Relaxed point defects in AgGaSeS (Cc)

Each is one defect in a periodic cell, named by the atoms that it adds and removes. Nearby atoms may have rearranged, and its site needn't be the most stable one. Unless it was free, the lattice is the bulk crystal's, which may come from another functional.

Ga in place of one S atom (Ag12Ga13S11Se12, charge +2, atomic moments summing to 0.7 μB), relaxed in r2SCAN:
48
Lattice="-4.079 8.3378 5.3275 8.3939 -4.1689 5.3406 8.3153 8.3378 0.0087" pbc="T T T"
Se 4.428 3.091 1.257
Ga 0.124 3.232 1.36
Se 8.531 7.166 1.415
Ga 2.239 7.355 2.647
Ga 6.399 3.202 2.682
Ga 10.561 7.332 2.709
Ag 6.257 7.247 2.773
Ag 2.368 3.005 2.86
Ga 6.353 11.363 2.886
S 6.183 5.05 4.019
Se 2.266 5.341 3.999
S 2.024 9.222 3.979
S 10.32 9.221 4.017
S 6.18 13.384 3.996
Se 6.504 1.211 4.053
S 14.55 5.105 4.062
Se 10.654 5.364 4.092
Se 6.402 9.415 4.24
Ga 8.667 1.094 5.142
Ag 8.427 -3.211 5.233
Ag 12.485 1.244 5.276
Ga 4.311 5.154 5.337
Ag -0.077 5.428 5.336
Ag 4.138 1.157 5.362
Ga 12.674 5.186 5.404
Ag 8.286 5.313 5.363
Ga 8.492 9.343 5.442
Ga 0.196 9.358 5.362
Ga 4.323 13.516 5.351
Ag 4.018 9.463 5.48
Se 8.639 2.991 6.636
Se 8.713 11.43 6.612
S 4.213 3.319 6.707
S 12.535 3.314 6.723
Se 4.443 7.158 6.68
Se 12.869 7.206 6.709
S 8.411 7.448 6.714
S 0.036 7.518 6.719
S 4.197 11.665 6.7
Ga 6.486 7.395 7.934
Ag 6.442 11.575 7.874
Ag 6.383 3.092 8.03
Ag 10.577 7.249 8.034
Ga 10.656 11.558 8.035
Ag 2.175 7.282 8.058
S 6.404 9.353 9.127
Se 10.736 9.541 9.346
Se 6.574 5.42 9.365

Ga in place of one S atom (Ag12Ga13S11Se12, charge -2, atomic moments summing to 0.5 μB), relaxed in r2SCAN:
48
Lattice="-4.079 8.3378 5.3275 8.3939 -4.1689 5.3406 8.3153 8.3378 0.0087" pbc="T T T"
Se 4.414 3.093 1.179
Ga 0.175 3.162 1.351
Se 8.471 7.152 1.494
Ag 2.243 2.64 2.589
Ga 6.338 3.178 2.633
Ga 2.162 7.306 2.608
Ga 10.536 7.321 2.723
Ga 6.512 11.546 2.667
Ag 6.14 7.279 2.842
Se 2.338 5.206 3.824
Se 6.511 1.206 3.928
S 6.179 5.028 4.013
Se 10.744 5.279 3.972
S 2.07 9.12 4.04
S 14.629 5.027 4.138
S 6.142 13.408 4.11
S 10.463 9.059 4.204
Se 6.431 9.523 4.157
Ag 12.423 1.28 5.203
Ag 0.082 5.472 5.208
Ag 8.396 5.464 5.249
Ga 8.558 0.932 5.337
Ga 4.273 5.173 5.296
Ga 0.16 9.363 5.286
Ga 8.483 9.356 5.343
Ag 8.629 -3.138 5.409
Ga 12.703 5.225 5.408
Ga 4.3 13.559 5.393
Ag 4.373 1.133 5.452
Ag 4.125 9.467 5.454
Se 8.654 3.14 6.503
Se 8.724 11.445 6.543
S 4.18 3.337 6.697
S 12.488 3.32 6.697
Se 4.396 7.133 6.702
S -0.01 7.529 6.682
S 8.328 7.509 6.697
S 4.157 11.671 6.684
Se 12.713 7.156 6.802
Ag 6.419 11.45 7.797
Ag 6.409 2.84 7.867
Ga 6.437 7.371 7.989
Ga 10.62 11.548 8.033
Ag 10.407 7.112 8.057
Ag 2.095 7.155 8.083
Se 6.669 5.258 9.145
S 6.3 9.319 9.133
Se 10.722 9.516 9.324

Ga in place of one Se atom (Ag12Ga13S12Se11, charge +1), relaxed in r2SCAN:
48
Lattice="-4.079 8.3378 5.3275 8.3939 -4.1689 5.3406 8.3153 8.3378 0.0087" pbc="T T T"
Se 4.449 3.055 1.311
Se 8.576 7.253 1.29
Ag 6.28 7.063 2.506
Ga 6.469 3.13 2.645
Ga 6.172 11.461 2.574
Ag 2.16 2.957 2.672
Ga 2.241 7.323 2.686
Ga 10.591 7.289 2.66
Se 10.642 5.237 3.912
Se 6.55 1.131 3.971
S 6.306 5.015 3.995
Se 2.395 5.307 3.979
S 10.334 9.123 3.989
S 2.058 9.179 4.03
Ga 6.518 9.423 3.989
S 6.189 13.331 3.977
Ag 4.142 1.466 5.134
Ga 12.643 5.254 5.242
Ag 8.266 -2.871 5.296
Ga 4.404 5.173 5.289
Ag 0.015 5.339 5.292
Ga 4.337 13.558 5.287
Ga 8.527 0.961 5.378
Ag 12.556 1.302 5.415
Ag 8.406 5.367 5.366
Ga 8.499 9.044 5.409
Ga 0.173 9.355 5.361
Ag 4.164 9.514 5.381
Se 12.739 7.37 6.375
Se 4.664 7.257 6.539
Se 8.686 11.265 6.486
Se 8.685 3.014 6.635
S 4.277 11.666 6.637
S 4.267 3.386 6.721
S 0.079 7.467 6.674
S 8.311 -0.859 6.779
S 12.553 3.473 6.755
S 8.534 7.336 6.905
Ag 2.345 7.199 7.891
Ag 6.494 11.233 7.922
Ga 10.617 11.499 7.931
Ag 6.443 3 8.039
Ag 10.806 7.136 8.085
Ga 6.583 7.309 8.077
Se 10.722 9.513 9.313
S 10.441 13.382 9.256
Se 6.55 5.297 9.381
S 6.347 9.179 9.396

Ga in place of one Se atom (Ag12Ga13S12Se11, charge +3), relaxed in r2SCAN:
48
Lattice="-4.079 8.3378 5.3275 8.3939 -4.1689 5.3406 8.3153 8.3378 0.0087" pbc="T T T"
Se 4.378 3.027 1.341
Se 8.52 7.232 1.368
Ag 6.161 6.85 2.457
Ga 2.223 7.399 2.632
Ag 2.064 3.063 2.672
Ga 6.385 3.128 2.668
Ga 10.58 7.324 2.661
Se 10.761 5.3 3.917
Se 2.418 5.377 3.924
S 1.967 9.345 3.86
Se 6.558 1.117 3.972
S 10.516 9.234 3.984
S 6.297 4.97 4.063
S 6.291 13.34 4.165
Ga 6.14 8.475 4.52
Ga 8.579 1.042 5.289
Ga 4.365 5.121 5.29
Ag 8.554 5.205 5.287
Ga 12.741 5.215 5.274
Ag 0.228 5.353 5.321
Ga 0.149 9.396 5.294
Ag 8.451 -2.956 5.366
Ag 12.621 1.179 5.426
Ga 4.32 13.54 5.354
Ag 4.354 1.088 5.46
Ag 3.832 9.554 5.457
Ga 9.314 9.256 5.855
S 8.05 7.459 6.382
Se 4.485 7.214 6.569
S -0.001 7.507 6.586
S 8.301 -0.799 6.682
Se 8.611 2.999 6.677
S 4.208 3.322 6.689
S 12.502 3.387 6.653
Se 8.696 11.358 6.687
S 4.212 11.657 6.681
Se 12.654 7.111 6.808
Ga 14.647 7.962 7.642
Ag 10.148 7.386 7.849
Ag 2.112 7.237 7.9
Ag 6.329 2.902 8.022
Ag 6.352 11.306 7.972
Ga 6.397 7.354 8.079
Ga 10.681 11.633 8.06
Se 6.563 5.301 9.261
Se 10.761 9.541 9.287
S 6.402 9.217 9.366
S 10.559 13.497 9.357

Ga in place of one Se atom (Ag12Ga13S12Se11, charge -1), loosely relaxed in r2SCAN:
48
Lattice="-4.079 8.3378 5.3275 8.3939 -4.1689 5.3406 8.3153 8.3378 0.0087" pbc="T T T"
Se 4.461 3.017 1.259
Se 8.431 7.173 1.522
Ag 2.157 2.97 2.607
Ga 6.486 3.108 2.569
Ga 2.206 7.305 2.603
Ga 10.561 7.37 2.693
Ga 6.467 11.516 2.806
Ag 5.967 7.251 2.893
Se 6.578 1.118 3.897
Se 2.389 5.308 3.945
Se 10.693 5.322 3.95
S 6.282 4.959 3.958
S 2.01 9.148 3.962
S 10.514 9.202 4.024
Ga 6.523 9.426 3.995
S 6.217 13.545 4.002
Ag 4.259 9.227 5.087
Ag 12.546 1.16 5.248
Ga 8.573 1.001 5.263
Ag 4.332 1.213 5.318
Ga 4.399 5.15 5.284
Ga 12.669 5.239 5.338
Ag 0.062 5.263 5.318
Ag 8.379 5.43 5.326
Ga 0.173 9.318 5.313
Ga 8.535 9.271 5.281
Ga 4.38 13.573 5.351
Ag 8.354 -3.008 5.524
S 4.239 11.535 6.476
Se 8.635 3.038 6.562
S 12.44 3.307 6.585
Se 12.872 7.258 6.598
S 0.011 7.456 6.635
Se 8.736 11.331 6.638
S 8.399 -0.754 6.682
S 4.217 3.331 6.663
Se 4.515 7.111 6.693
S 8.503 7.438 6.804
Ag 6.381 11.411 7.846
Ag 6.388 3.154 7.948
Ag 2.152 7.119 7.97
Ag 10.709 7.166 8.035
Ga 6.566 7.324 7.984
Ga 10.657 11.549 8.02
S 6.341 9.245 9.235
Se 10.8 9.526 9.325
Se 6.534 5.363 9.395
S 10.512 13.379 9.403

Ga in place of one Se atom (Ag12Ga13S12Se11, charge -3), relaxed in r2SCAN:
48
Lattice="-4.079 8.3378 5.3275 8.3939 -4.1689 5.3406 8.3153 8.3378 0.0087" pbc="T T T"
Se 4.429 2.987 1.32
Ag 7.28 9.135 1.293
Se 8.656 6.915 1.504
Ag 1.935 2.835 2.489
Ga 6.504 3.218 2.547
Ga 2.162 7.325 2.607
Ga 10.705 7.325 2.637
Ga 6.452 11.561 2.709
Ag 5.682 7.388 2.992
S -1.989 5.287 3.846
Ga 6.603 9.515 3.818
Se 6.651 1.21 3.862
S 6.268 5.075 3.925
Se 2.401 5.27 3.866
Se 10.785 5.288 3.925
S 2.065 9.148 3.995
S 10.62 9.165 3.983
S 14.68 5.001 4.225
Ag 4.449 9.238 4.99
Ga 8.525 9.249 5.133
Ag 12.651 1.041 5.232
Ga 8.641 1.099 5.241
Ag 8.442 5.455 5.22
Ag 4.433 1.274 5.267
Ag 0.103 5.219 5.279
Ga 4.391 5.2 5.269
Ga 0.197 9.32 5.291
Ga 4.571 13.464 5.281
Ga 12.703 5.228 5.383
S 4.223 11.476 6.443
S 8.338 -0.725 6.485
S 12.324 3.245 6.507
Se 8.586 3.124 6.58
S 4.22 3.37 6.64
Se 12.772 7.295 6.587
S 0.173 7.429 6.618
Se 8.779 11.287 6.606
Se 4.492 7.124 6.726
S 8.451 7.448 6.754
Ag 6.383 11.419 7.758
Ag 6.339 3.348 8.007
Ga 6.557 7.304 8.017
Ga 10.662 11.576 8.043
Ag 2.224 7.085 8.12
Ag 10.605 7.182 8.056
S 6.409 9.289 9.202
Se 10.904 9.539 9.328
Se 6.463 5.438 9.558

Ga in place of one Se atom (Ag12Ga13S12Se11, charge +2, atomic moments summing to 0.7 μB), relaxed in r2SCAN:
48
Lattice="-4.079 8.3378 5.3275 8.3939 -4.1689 5.3406 8.3153 8.3378 0.0087" pbc="T T T"
Se 4.446 3.062 1.3
Se 8.563 7.24 1.298
Ag 6.264 7.068 2.531
Ga 6.235 11.573 2.544
Ga 6.457 3.13 2.64
Ag 2.177 2.977 2.667
Ga 2.248 7.324 2.679
Ga 10.581 7.272 2.655
Se 10.651 5.241 3.932
Se 6.545 1.124 3.97
S 6.321 5.011 3.997
Se 2.412 5.312 3.973
S 10.357 9.14 3.975
S 2.055 9.193 4.005
Ga 6.45 9.381 3.998
S 6.215 13.342 4.012
Ag 4.164 1.377 5.182
Ga 12.669 5.232 5.228
Ag 8.298 -2.89 5.301
Ga 8.53 0.966 5.344
Ga 4.415 5.159 5.284
Ag 0.061 5.383 5.285
Ga 4.318 13.538 5.295
Ag 12.556 1.3 5.42
Ag 8.418 5.297 5.392
Ga 8.597 9.145 5.438
Ga 0.176 9.361 5.358
Ag 4.139 9.483 5.39
Se 12.733 7.32 6.45
Se 4.644 7.243 6.542
Se 8.677 11.314 6.512
S 4.272 11.645 6.632
Se 8.669 2.986 6.653
S 4.265 3.358 6.704
S 12.56 3.466 6.749
S 0.07 7.483 6.679
S 8.336 -0.863 6.767
S 8.467 7.352 6.814
Ag 2.326 7.206 7.877
Ag 6.471 11.248 7.93
Ga 10.64 11.503 7.945
Ag 6.421 2.997 8.039
Ag 10.683 7.156 8.058
Ga 6.556 7.318 8.076
Se 10.714 9.51 9.304
S 10.469 13.395 9.255
Se 6.562 5.297 9.365
S 6.358 9.185 9.389

Ga in place of one Se atom (Ag12Ga13S12Se11, charge -2, atomic moments summing to 0.6 μB), relaxed in r2SCAN:
48
Lattice="-4.079 8.3378 5.3275 8.3939 -4.1689 5.3406 8.3153 8.3378 0.0087" pbc="T T T"
Ag 7.435 9.253 1.148
Se 4.457 2.99 1.278
Se 8.558 6.952 1.573
Ga 6.512 3.171 2.529
Ag 2.069 2.946 2.554
Ga 2.177 7.306 2.584
Ga 10.655 7.36 2.671
Ga 6.483 11.605 2.747
Ag 5.791 7.393 2.926
Ga 6.658 9.517 3.835
Se 6.608 1.177 3.865
S 6.268 5.038 3.903
S -2.031 5.291 3.911
Se 2.392 5.29 3.908
Se 10.743 5.312 3.939
S 2.049 9.136 3.966
S 10.565 9.197 4
S 14.658 5.036 4.169
Ag 4.428 9.142 4.92
Ga 8.61 1.043 5.208
Ag 12.586 1.056 5.214
Ga 8.539 9.279 5.244
Ag 4.382 1.223 5.29
Ag 0.084 5.245 5.303
Ga 4.405 5.158 5.266
Ga 12.68 5.223 5.347
Ag 8.402 5.411 5.263
Ga 0.184 9.313 5.275
Ga 4.49 13.504 5.306
S 4.24 11.479 6.417
S 12.361 3.248 6.508
S 8.379 -0.74 6.562
Se 8.593 3.054 6.568
S 4.233 3.339 6.647
Se 12.823 7.267 6.603
S 0.106 7.448 6.628
Se 8.78 11.324 6.647
Se 4.524 7.106 6.686
S 8.473 7.43 6.766
Ag 6.374 11.438 7.777
Ag 6.364 3.341 8.011
Ag 2.218 7.104 8.03
Ag 10.646 7.178 8.047
Ga 6.568 7.285 8.011
Ga 10.688 11.575 8.048
S 6.375 9.275 9.178
Se 10.863 9.539 9.329
Se 6.449 5.432 9.557

Ga in place of one Ag atom (Ag11Ga13S12Se12, charge +2), loosely relaxed in r2SCAN:
48
Lattice="-4.079 8.3378 5.3275 8.3939 -4.1689 5.3406 8.3153 8.3378 0.0087" pbc="T T T"
Se 4.378 3.044 1.304
Se 8.557 7.308 1.301
Ag 2.073 2.986 2.63
Ga 6.391 3.191 2.651
Ag 6.228 7.164 2.673
Ga 2.208 7.303 2.659
Ga 6.353 11.415 2.72
Ga 10.604 7.398 2.761
Se 6.505 1.134 3.926
Se 2.356 5.281 3.946
S 6.265 5.035 4.012
Se 10.744 5.316 3.959
S 1.971 9.168 4.005
S 6.293 13.331 4.008
S 14.724 5.032 4.14
S 10.382 9.235 4.082
Se 6.501 9.443 4.051
Ga 8.498 0.965 5.245
Ga 4.372 13.515 5.248
Ga 8.437 -3.101 5.345
Ag 4.253 1.238 5.316
Ag 12.555 1.21 5.339
Ga 4.361 5.192 5.286
Ag 0.109 5.338 5.347
Ag 8.436 5.311 5.327
Ag 4.131 9.617 5.301
Ga 12.674 5.223 5.421
Ga 0.173 9.333 5.41
Ga 8.505 9.339 5.416
S 8.321 -1.072 6.564
Se 8.621 2.936 6.628
Se 4.425 7.233 6.574
S 12.497 3.337 6.695
S 4.245 3.356 6.677
Se 12.789 7.248 6.674
S 8.326 7.439 6.722
S 0.03 7.466 6.709
Se 8.655 11.38 6.715
S 4.211 11.739 6.688
Ga 6.386 7.371 7.933
Ag 6.368 2.953 7.986
Ag 2.2 7.12 7.999
Ag 10.497 7.142 8.021
Ag 6.328 11.295 8.001
Ga 10.704 11.479 7.975
Se 10.763 9.491 9.304
Se 6.434 5.305 9.363
S 6.329 9.161 9.35

One Ag vacancy (Ag23Ga24S24Se24, charge -1), relaxed in r2SCAN:
95
Lattice="0.1573 -8.3378 10.6637 0.1573 8.3378 10.6637 -12.5515 0 -5.3449" pbc="T T T"
Ga -10.363 -1.007 -2.744
S -10.469 0.84 -1.349
Ga -12.354 1.014 -0.052
Ga -3.989 1.007 -0.039
Ag -8.318 1.196 -0.041
Se -8.067 -1.134 1.288
Se -12.222 3.03 1.269
S -8.365 3.326 1.329
S -4.182 -0.837 1.355
Ag -10.361 -1.194 2.644
Ag -1.921 -1.182 2.563
Ga -6.066 -1.008 2.644
Ag -6.204 2.967 2.642
Ga -10.242 3.182 2.65
Ga -10.242 -5.214 2.716
Se -10.103 1.15 3.949
Se -1.797 1.149 3.942
S -10.402 -3.303 4.007
S -2.076 -3.294 3.988
Se -5.952 -3.024 3.97
S -6.24 0.841 4.013
S -10.406 5.041 3.982
Ga -3.948 -3.157 5.319
Ag -8.242 -2.991 5.332
Ag 0.075 -2.982 5.332
Ga -8.119 1.013 5.323
Ag -12.389 1.212 5.308
Ag -4.063 1.205 5.301
Ga -12.276 5.234 5.332
Ga -3.946 5.19 5.32
Ag -8.251 5.382 5.301
Ga -12.275 -3.199 5.354
Se -12.108 7.324 6.461
Se -7.994 -5.318 6.643
Se -12.149 -1.131 6.617
Se -3.826 -1.128 6.623
Se -7.991 3.043 6.622
S -4.093 -5 6.693
S -8.284 -0.84 6.676
S 0.036 -0.831 6.668
S -4.124 3.33 6.673
S -8.266 7.498 6.679
Ag -10.374 -5.374 7.908
Ga -5.998 -5.176 7.98
Ag -6.114 -1.196 7.979
Ga -10.17 -1.003 7.99
Ga -1.834 -1.011 7.995
Ag -10.284 2.979 7.982
Ag -1.956 2.976 7.981
Ga -6.001 3.169 7.99
Ag -6.114 7.137 7.989
Ag -1.955 -5.44 8.062
Se -5.851 -7.193 9.291
S -6.159 -3.318 9.346
Se -10.033 -3.041 9.269
Se -1.703 -3.029 9.29
S -10.318 0.851 9.347
S -2 0.852 9.344
Se -5.874 1.143 9.296
Se -10.048 5.321 9.272
Se -1.708 5.306 9.283
S -1.903 -7.52 9.449
S -6.166 5.009 9.359
Ga -8.051 -3.147 10.648
Ag -3.988 -2.983 10.648
Ag -3.987 5.382 10.646
Ga -12.197 1.023 10.675
Ga -3.879 1.013 10.659
Ag -8.159 1.199 10.666
Ga -8.068 5.175 10.653
S 0.081 -5.115 11.891
Se -3.767 -5.315 11.964
Se -7.937 -1.136 11.982
S -4.042 -0.843 12.007
Se -12.068 3.041 11.975
Se -3.752 3.036 11.963
S -8.217 3.325 12.022
S 0.116 3.346 12.006
Ga -1.726 -5.171 13.261
Ag -1.881 -1.184 13.333
Ga -5.928 -1.002 13.318
Ag -6.047 2.975 13.318
Ga -1.754 3.172 13.324
Ag -10.21 -1.038 13.42
Se -5.788 -3.026 14.624
Se -1.633 1.156 14.639
S -1.918 -3.333 14.663
S -6.089 0.845 14.676
Se -10.086 1.208 14.807
Ag 0.234 -2.953 15.984
Ga -8.004 1.008 15.958
Ag -3.926 1.207 15.993
Se -3.667 -1.13 17.3
S 0.192 -0.842 17.349
Ga -1.685 -0.961 18.7
